Relaxed structures from a DFT study of GeH4 adsorbed on α-cristobalite SiO2(101) with 2.4 OSiMe3 and 2.4 OH per nm²

They can include metastable forms and reference structures, such as a clean host or a free molecule. Learned potentials proposed many of the starting structures, and made any amorphous part.

A slab (C12GeH52O64Si36), relaxed in r2SCAN+rVV10 with the first 40 atoms held:
165
Lattice="12.8567 0 0 -2.0524 12.6918 0 0 0 29" pbc="T T F"
H 7.08 2.814 5
H 3.353 5.987 5
H -0.375 9.16 5
H 8.755 12.333 5
H 1.73 0.184 5.474
H 10.859 3.357 5.474
H 7.132 6.53 5.474
H 3.405 9.703 5.474
O 5.86 1.102 6.332
O 2.133 4.275 6.332
O 11.262 7.448 6.332
O 7.535 10.621 6.332
Si 6.589 2.542 6.355
Si 2.862 5.715 6.355
Si -0.866 8.888 6.355
Si 8.264 12.061 6.355
Si 2.254 0.294 6.843
O 9.267 0.518 6.773
Si 11.383 3.467 6.843
O 5.539 3.691 6.773
Si 7.656 6.64 6.843
O 1.812 6.864 6.773
Si 3.929 9.813 6.843
O 10.941 10.037 6.773
O 0 2.816 6.898
O 9.129 5.989 6.898
O 5.402 9.162 6.898
O 1.675 12.335 6.898
Si 5.232 0.017 7.345
O 2.383 1.84 7.29
Si 1.505 3.19 7.345
O 11.512 5.013 7.29
Si 10.634 6.363 7.345
O 7.785 8.186 7.29
Si 6.907 9.536 7.345
O 4.058 11.358 7.29
O 7.806 2.577 7.414
O 4.078 5.75 7.414
O 0.351 8.923 7.414
O 9.48 12.096 7.414
Si 9.104 1.722 7.835
Si 5.377 4.892 7.846
Si 1.649 8.068 7.838
O 10.41 2.671 7.866
O 6.681 5.846 7.866
O 2.957 9.016 7.865
Si 10.778 11.235 7.853
O -0.774 12.191 7.865
O 5.271 0.634 8.838
O 10.665 7.006 8.828
O 6.939 10.154 8.845
O 1.52 3.796 8.853
O 8.887 1.116 9.309
O 5.187 4.292 9.331
O 1.433 7.476 9.319
O 10.594 10.634 9.341
O 9.643 5.051 10.215
O 5.892 8.215 10.247
O 2.135 11.401 10.248
Si 4.85 0.183 10.329
O 0.513 1.878 10.321
Si 10.263 6.542 10.32
Si 6.521 9.701 10.338
Si 1.142 3.365 10.367
O 11.113 0.569 10.64
O 3.65 6.92 10.647
Si 9.613 1.147 10.746
O 7.397 3.767 10.711
Si 5.884 4.319 10.789
Si 2.155 7.512 10.76
O -0.094 10.087 10.78
Si -1.606 10.653 10.821
O 3.748 1.204 10.916
O 9.146 7.532 10.938
O 0.041 4.365 11.007
O 5.411 10.705 10.95
O 6.139 0.231 11.296
Si 12.563 0.867 11.295
O 9.7 2.655 11.328
O 2.445 3.431 11.318
Si 8.895 4.053 11.25
O 11.564 6.599 11.268
Si 5.116 7.216 11.258
O 7.79 9.743 11.329
Si 1.406 10.405 11.301
O 5.932 5.828 11.382
O 2.234 9.016 11.355
O -1.543 12.163 11.406
O 8.751 0.22 11.733
O 5.032 3.374 11.774
O 1.306 6.583 11.757
O 10.364 9.722 11.794
Si 5.333 12.054 11.846
Si 3.665 2.515 11.858
Si -0.066 5.736 11.865
Si 9.011 8.843 11.886
O 12.448 1.453 12.806
O 8.931 4.657 12.753
O 5.048 7.826 12.761
O 1.446 11.011 12.804
H 12.073 2.331 12.927
H 8.46 5.477 12.926
H 4.655 8.696 12.883
H 1.016 11.855 12.978
O 3.426 2.043 13.375
O -0.301 5.43 13.425
O 8.736 8.379 13.393
H -0.047 8.528 13.423
O 5.143 11.691 13.399
H 7.69 2.121 13.619
H 5.995 1.755 13.945
H 11.134 8.207 13.87
H 3.944 5.045 14.086
C -0.694 8.158 14.223
H 10.426 11.074 14.21
H 9.886 0.309 14.324
H 6.861 6.031 14.266
H 6.356 9.852 14.334
C 7.005 1.691 14.354
H 1.029 3.783 14.368
H -0.451 12.581 14.351
H 2.255 6.897 14.47
H 5.318 4.077 14.624
Si -0.162 6.455 14.741
C 4.278 4.331 14.844
Si 5.433 12.627 14.754
Si 3.243 2.781 14.86
Si 8.052 8.11 14.88
H 8.422 5.613 15.016
C 7.587 6.314 15.035
H 0.877 2.168 15.051
C 1.435 3.102 15.116
H -0.592 8.854 15.059
C 6.507 9.118 15.125
Ge -1.557 11.896 15.139
H 7.054 2.326 15.244
H 5.627 8.475 15.153
C 7.251 12.616 15.165
C 1.607 6.607 15.302
H 7.636 11.626 15.412
H 10.586 5.648 15.746
H 2.009 5.697 15.743
H 12.52 0.26 15.85
H 4.255 4.843 15.809
H 3.345 11.836 15.785
H 9.496 0.578 16.02
H 7.078 6.181 15.995
H 3.372 0.635 16.094
H 1.253 3.532 16.104
C 11.629 5.698 16.063
H 1.668 7.399 16.053
H 10.22 8.058 16.131
H 6.566 9.655 16.073
C 4.389 11.884 16.099
H 4.913 1.491 16.177
C 3.832 1.621 16.187
C 9.271 8.587 16.202
H 9.48 9.659 16.171
H -0.921 10.99 16.189
H 11.96 4.678 16.269
H 4.712 10.866 16.321
H 11.674 6.262 16.997
H 4.437 12.463 17.024
H 3.554 2.022 17.166
H 8.835 8.367 17.18

A slab (C12GeH52O64Si36), relaxed in r2SCAN+rVV10 with the first 40 atoms held:
165
Lattice="12.8567 0 0 -2.0524 12.6918 0 0 0 29" pbc="T T F"
H 7.08 2.814 5
H 3.353 5.987 5
H -0.375 9.16 5
H 8.755 12.333 5
H 1.73 0.184 5.474
H 10.859 3.357 5.474
H 7.132 6.53 5.474
H 3.405 9.703 5.474
O 5.86 1.102 6.332
O 2.133 4.275 6.332
O 11.262 7.448 6.332
O 7.535 10.621 6.332
Si 6.589 2.542 6.355
Si 2.862 5.715 6.355
Si -0.866 8.888 6.355
Si 8.264 12.061 6.355
Si 2.254 0.294 6.843
O 9.267 0.518 6.773
Si 11.383 3.467 6.843
O 5.539 3.691 6.773
Si 7.656 6.64 6.843
O 1.812 6.864 6.773
Si 3.929 9.813 6.843
O 10.941 10.037 6.773
O 0 2.816 6.898
O 9.129 5.989 6.898
O 5.402 9.162 6.898
O 1.675 12.335 6.898
Si 5.232 0.017 7.345
O 2.383 1.84 7.29
Si 1.505 3.19 7.345
O 11.512 5.013 7.29
Si 10.634 6.363 7.345
O 7.785 8.186 7.29
Si 6.907 9.536 7.345
O 4.058 11.358 7.29
O 7.806 2.577 7.414
O 4.078 5.75 7.414
O 0.351 8.923 7.414
O 9.48 12.096 7.414
Si 9.104 1.722 7.835
Si 5.377 4.892 7.846
Si 1.649 8.068 7.838
O 10.41 2.671 7.866
O 6.681 5.846 7.866
O 2.957 9.016 7.866
Si 10.778 11.235 7.853
O -0.774 12.191 7.865
O 5.27 0.635 8.837
O 10.665 7.006 8.828
O 6.938 10.154 8.844
O 1.52 3.797 8.853
O 8.887 1.116 9.309
O 5.188 4.292 9.331
O 1.433 7.476 9.32
O 10.593 10.634 9.341
O 9.642 5.052 10.215
O 5.891 8.216 10.247
O 2.135 11.402 10.248
Si 4.849 0.183 10.328
O 0.513 1.879 10.321
Si 10.262 6.543 10.32
Si 6.52 9.702 10.338
Si 1.141 3.366 10.366
O 11.113 0.57 10.64
O 3.649 6.92 10.648
Si 9.613 1.148 10.746
O 7.397 3.768 10.713
Si 5.884 4.32 10.79
Si 2.154 7.512 10.761
O -0.095 10.087 10.78
Si -1.607 10.653 10.821
O 3.747 1.205 10.915
O 9.145 7.533 10.937
O 0.04 4.367 11.005
O 5.41 10.705 10.951
O 6.139 0.232 11.294
Si 12.563 0.867 11.295
O 9.699 2.656 11.329
O 2.444 3.433 11.317
Si 8.895 4.054 11.251
O 11.563 6.601 11.268
Si 5.115 7.217 11.258
O 7.79 9.744 11.328
Si 1.405 10.406 11.3
O 5.931 5.829 11.382
O 2.233 9.017 11.355
O -1.544 12.164 11.406
O 8.751 0.22 11.733
O 5.031 3.374 11.774
O 1.304 6.584 11.758
O 10.364 9.723 11.794
Si 5.332 12.055 11.845
Si 3.663 2.516 11.858
Si -0.067 5.736 11.864
Si 9.01 8.843 11.885
O 12.448 1.453 12.806
O 8.932 4.658 12.754
O 5.049 7.827 12.761
O 1.446 11.012 12.804
H 12.075 2.332 12.927
H 8.459 5.477 12.927
H 4.656 8.697 12.883
H 1.017 11.856 12.978
O 3.422 2.044 13.374
O -0.303 5.426 13.423
O 8.733 8.379 13.392
H -0.053 8.524 13.437
O 5.14 11.696 13.399
H 7.676 2.127 13.607
H 5.983 1.757 13.939
H 11.124 8.2 13.869
H 3.923 5.048 14.079
H 6.842 6.04 14.247
C -0.707 8.15 14.23
H 10.419 11.072 14.213
H 9.879 0.329 14.322
C 6.993 1.698 14.346
H 6.358 9.863 14.323
H 1.018 3.777 14.366
H -0.454 12.574 14.353
H 2.239 6.895 14.496
H 5.302 4.09 14.616
Si -0.177 6.446 14.744
C 4.262 4.338 14.837
Si 5.427 12.636 14.751
Si 3.235 2.783 14.858
Si 8.042 8.111 14.875
H 0.872 2.159 15.044
H 8.393 5.612 15.012
C 7.562 6.318 15.023
C 1.425 3.096 15.113
H -0.612 8.842 15.07
C 6.506 9.133 15.118
Ge -1.562 11.893 15.141
H 7.043 2.336 15.233
H 5.62 8.497 15.152
C 7.245 12.633 15.163
C 1.586 6.597 15.321
H 7.634 11.644 15.409
H 10.563 5.626 15.725
H 4.238 4.852 15.801
H 1.987 5.686 15.759
H 3.341 11.842 15.784
H 12.518 0.259 15.851
H 9.486 0.595 16.019
H 7.042 6.188 15.978
H 3.369 0.642 16.099
H 1.24 3.522 16.102
C 11.604 5.677 16.052
H 1.639 7.386 16.078
H 10.203 8.034 16.135
H 6.571 9.676 16.063
C 4.385 11.893 16.099
H 4.91 1.5 16.175
C 3.829 1.629 16.187
C 9.261 8.574 16.202
H 9.482 9.643 16.172
H -0.929 10.985 16.191
H 11.935 4.656 16.253
H 4.711 10.877 16.324
H 11.638 6.234 16.991
H 4.432 12.476 17.021
H 3.553 2.033 17.165
H 8.818 8.358 17.179

A slab (C12GeH52O64Si36), relaxed in r2SCAN+rVV10 with the first 40 atoms held:
165
Lattice="12.8567 0 0 -2.0524 12.6918 0 0 0 29" pbc="T T F"
H 7.08 2.814 5
H 3.353 5.987 5
H -0.375 9.16 5
H 8.755 12.333 5
H 1.73 0.184 5.474
H 10.859 3.357 5.474
H 7.132 6.53 5.474
H 3.405 9.703 5.474
O 5.86 1.102 6.332
O 2.133 4.275 6.332
O 11.262 7.448 6.332
O 7.535 10.621 6.332
Si 6.589 2.542 6.355
Si 2.862 5.715 6.355
Si -0.866 8.888 6.355
Si 8.264 12.061 6.355
Si 2.254 0.294 6.843
O 9.267 0.518 6.773
Si 11.383 3.467 6.843
O 5.539 3.691 6.773
Si 7.656 6.64 6.843
O 1.812 6.864 6.773
Si 3.929 9.813 6.843
O 10.941 10.037 6.773
O 0 2.816 6.898
O 9.129 5.989 6.898
O 5.402 9.162 6.898
O 1.675 12.335 6.898
Si 5.232 0.017 7.345
O 2.383 1.84 7.29
Si 1.505 3.19 7.345
O 11.512 5.013 7.29
Si 10.634 6.363 7.345
O 7.785 8.186 7.29
Si 6.907 9.536 7.345
O 4.058 11.358 7.29
O 7.806 2.577 7.414
O 4.078 5.75 7.414
O 0.351 8.923 7.414
O 9.48 12.096 7.414
Si 9.104 1.725 7.83
Si 5.375 4.891 7.848
Si 1.647 8.066 7.842
O 10.412 2.67 7.866
O 6.681 5.844 7.866
O 2.956 9.014 7.867
Si 10.777 11.235 7.853
O -0.773 12.188 7.866
O 5.277 0.632 8.835
O 1.561 3.807 8.842
O 10.696 6.988 8.836
O 6.914 10.149 8.854
O 8.87 1.137 9.306
O 5.173 4.299 9.337
O 1.417 7.477 9.325
O 10.575 10.64 9.342
O 0.504 1.873 10.244
O 9.556 5.07 10.182
Si 4.833 0.2 10.323
Si 1.125 3.362 10.331
Si 10.23 6.536 10.314
O 5.813 8.247 10.255
O 2.112 11.419 10.263
Si 6.481 9.718 10.354
O 11.095 0.602 10.618
Si 9.601 1.185 10.738
O 3.589 6.913 10.711
O 7.341 3.761 10.765
Si 5.836 4.34 10.811
Si 2.093 7.512 10.789
O -0.126 10.103 10.782
Si -1.637 10.671 10.826
O 3.731 1.244 10.866
O 0.001 4.377 10.895
O 9.127 7.572 10.87
O 5.395 10.738 10.992
O 6.108 0.257 11.307
Si 12.552 0.897 11.255
O 9.677 2.694 11.326
O 2.375 3.424 11.35
Si 8.85 4.079 11.251
O 11.476 6.541 11.338
Si 5.065 7.238 11.279
Si 1.37 10.422 11.306
O 5.901 5.858 11.38
O 2.182 9.024 11.37
O 7.749 9.735 11.35
O -1.574 12.185 11.401
O 8.737 0.26 11.719
O 4.956 3.423 11.801
O 1.215 6.594 11.775
O 10.332 9.747 11.807
Si 3.617 2.517 11.856
Si -0.114 5.676 11.855
Si 8.992 8.842 11.869
Si 5.318 12.106 11.862
O 12.456 1.541 12.738
O 8.908 4.721 12.741
H 12.117 2.437 12.83
O 5.027 7.863 12.777
O 1.395 11.039 12.809
H 8.408 5.528 12.9
H 4.529 8.678 12.907
H 1.089 11.941 12.943
O 3.379 1.959 13.344
H 7.54 2.302 13.399
O -0.299 5.182 13.373
O 8.752 8.301 13.358
O 5.157 11.846 13.441
H -0.122 8.127 13.739
H 10.996 7.907 13.919
H 5.953 1.851 14.011
H 6.532 6.246 13.992
H 2.2 8.111 14.129
H 6.244 9.768 14.137
H 3.43 4.922 14.199
H 9.912 1.201 14.282
C 7.014 1.881 14.259
H 7.982 12.142 14.264
C -0.902 7.755 14.411
H 3.716 10.04 14.451
H 0.742 3.244 14.567
Si 7.684 0.19 14.671
H 4.942 4.178 14.721
C 9.551 0.29 14.766
Si -0.568 5.971 14.822
Si 7.976 8.108 14.814
Si 3.104 2.554 14.878
C 3.873 4.249 14.94
C 7.157 6.434 14.867
H 0.875 1.534 14.961
H 9.998 5.044 15.022
H 7.863 5.61 14.99
H 7.156 2.578 15.091
Ge 2.754 9.093 15.145
C 6.748 9.469 15.053
C 1.275 2.524 15.188
H -0.877 8.382 15.304
H 1.842 6.161 15.395
H 7.248 10.348 15.463
C 10.906 5.019 15.623
H 11.217 3.972 15.699
H 6.488 6.409 15.733
H 9.898 0.305 15.803
H 5.982 9.159 15.768
H 1.62 9.877 15.786
H 3.648 0.365 15.889
H 3.76 4.716 15.921
C 0.927 5.907 15.929
C 3.906 1.406 16.101
H 4.991 1.491 16.108
H 1.058 2.743 16.237
H 9.919 7.436 16.248
C 9.197 8.248 16.212
H 3.5 8.315 16.225
H 9.743 9.193 16.163
H 3.841 12.027 16.156
C 4.908 12.229 16.256
H 1.068 4.935 16.399
H 10.678 5.366 16.633
H 5.398 11.309 16.573
H 0.799 6.646 16.726
H 7.086 0.274 17.054
H 3.547 1.632 17.108
H 8.636 8.24 17.152

A slab (C12H48O64Si36), relaxed in r2SCAN+rVV10 with the first 40 atoms held:
160
Lattice="12.8567 0 0 -2.0524 12.6918 0 0 0 29" pbc="T T F"
H 7.08 2.814 5
H 3.353 5.987 5
H -0.375 9.16 5
H 8.755 12.333 5
H 1.73 0.184 5.474
H 10.859 3.357 5.474
H 7.132 6.53 5.474
H 3.405 9.703 5.474
O 5.86 1.102 6.332
O 2.133 4.275 6.332
O 11.262 7.448 6.332
O 7.535 10.621 6.332
Si 6.589 2.542 6.355
Si 2.862 5.715 6.355
Si -0.866 8.888 6.355
Si 8.264 12.061 6.355
Si 2.254 0.294 6.843
O 9.267 0.518 6.773
Si 11.383 3.467 6.843
O 5.539 3.691 6.773
Si 7.656 6.64 6.843
O 1.812 6.864 6.773
Si 3.929 9.813 6.843
O 10.941 10.037 6.773
O 0 2.816 6.898
O 9.129 5.989 6.898
O 5.402 9.162 6.898
O 1.675 12.335 6.898
Si 5.232 0.017 7.345
O 2.383 1.84 7.29
Si 1.505 3.19 7.345
O 11.512 5.013 7.29
Si 10.634 6.363 7.345
O 7.785 8.186 7.29
Si 6.907 9.536 7.345
O 4.058 11.358 7.29
O 7.806 2.577 7.414
O 4.078 5.75 7.414
O 0.351 8.923 7.414
O 9.48 12.096 7.414
Si 9.104 1.722 7.835
Si 5.377 4.891 7.847
Si 1.649 8.069 7.839
O 10.41 2.671 7.866
O 6.681 5.845 7.866
O 2.957 9.016 7.865
Si 10.778 11.235 7.854
O -0.774 12.19 7.865
O 5.281 0.634 8.837
O 10.676 7 8.828
O 6.937 10.15 8.847
O 1.52 3.801 8.851
O 8.881 1.122 9.31
O 5.18 4.295 9.333
O 1.43 7.486 9.324
O 10.587 10.64 9.344
O 9.608 5.067 10.217
O 2.119 11.405 10.235
Si 4.838 0.184 10.321
O 0.486 1.886 10.3
Si 10.249 6.55 10.316
O 5.877 8.223 10.258
Si 6.509 9.708 10.341
Si 1.122 3.37 10.359
O 11.093 0.575 10.653
O 7.374 3.765 10.731
O 3.633 6.935 10.671
Si 9.597 1.161 10.752
Si 5.862 4.322 10.799
Si 2.137 7.526 10.772
O -0.111 10.096 10.789
Si -1.62 10.668 10.828
O 3.732 1.214 10.883
O 9.138 7.565 10.898
O 5.399 10.72 10.94
O 0.022 4.376 10.99
O 6.109 0.229 11.313
Si 12.549 0.881 11.293
O 9.684 2.671 11.332
O 2.415 3.428 11.324
Si 8.873 4.066 11.258
O 11.533 6.597 11.287
Si 5.104 7.225 11.273
O 7.771 9.755 11.342
Si 1.389 10.422 11.302
O 5.912 5.832 11.389
O 2.209 9.029 11.373
O -1.554 12.181 11.405
O 8.724 0.241 11.737
Si 3.639 2.509 11.847
O 5 3.381 11.78
O 1.28 6.593 11.759
O 10.345 9.747 11.808
Si 5.316 12.06 11.848
Si -0.085 5.736 11.866
Si 9.001 8.851 11.876
O 12.448 1.486 12.795
O 8.911 4.676 12.76
O 5.048 7.832 12.777
O 1.43 11.062 12.793
H 12.068 2.362 12.908
H 8.462 5.51 12.923
H 4.668 8.707 12.903
H 1.079 11.949 12.921
O 3.393 1.993 13.349
O -0.306 5.411 13.425
O 8.732 8.333 13.365
H 0.022 8.497 13.431
O 5.141 11.686 13.401
H 7.661 2.129 13.636
H 11.188 8.216 13.846
H 5.974 1.724 13.955
H 3.881 4.961 14.166
C -0.649 8.148 14.221
H 9.89 0.332 14.287
H 6.403 9.873 14.337
C 6.983 1.679 14.367
H 0.936 3.627 14.397
H 6.876 6.044 14.413
H 2.269 6.818 14.52
H 5.253 3.985 14.688
Si -0.163 6.43 14.744
Si 5.447 12.621 14.753
Si 3.186 2.671 14.859
C 4.211 4.227 14.906
Si 8.1 8.133 14.884
H 0.842 1.99 15.046
C 1.37 2.942 15.127
H 8.48 5.639 15.063
C 7.65 6.343 15.128
H 5.673 8.49 15.146
H -0.548 8.85 15.053
C 6.552 9.135 15.126
C 7.271 12.637 15.137
H 7.017 2.306 15.262
C 1.6 6.52 15.331
H 7.671 11.655 15.39
H 1.962 5.581 15.744
H 10.562 5.654 15.738
H 3.399 11.766 15.819
H 4.176 4.711 15.885
H 9.675 9.727 15.924
H 3.323 0.47 15.976
H 9.515 0.61 15.985
H 4.856 1.334 16.129
C 3.774 1.453 16.132
H 1.186 3.346 16.126
C 11.605 5.687 16.056
H 7.208 6.234 16.123
H 1.675 7.281 16.113
H 10.262 8.078 16.133
C 9.368 8.698 16.125
H 6.606 9.668 16.077
C 4.442 11.862 16.122
H 11.92 4.66 16.257
H 4.808 10.864 16.363
H 11.658 6.244 16.994
H 4.476 12.464 17.033
H 3.479 1.794 17.128
H 8.931 8.671 17.127
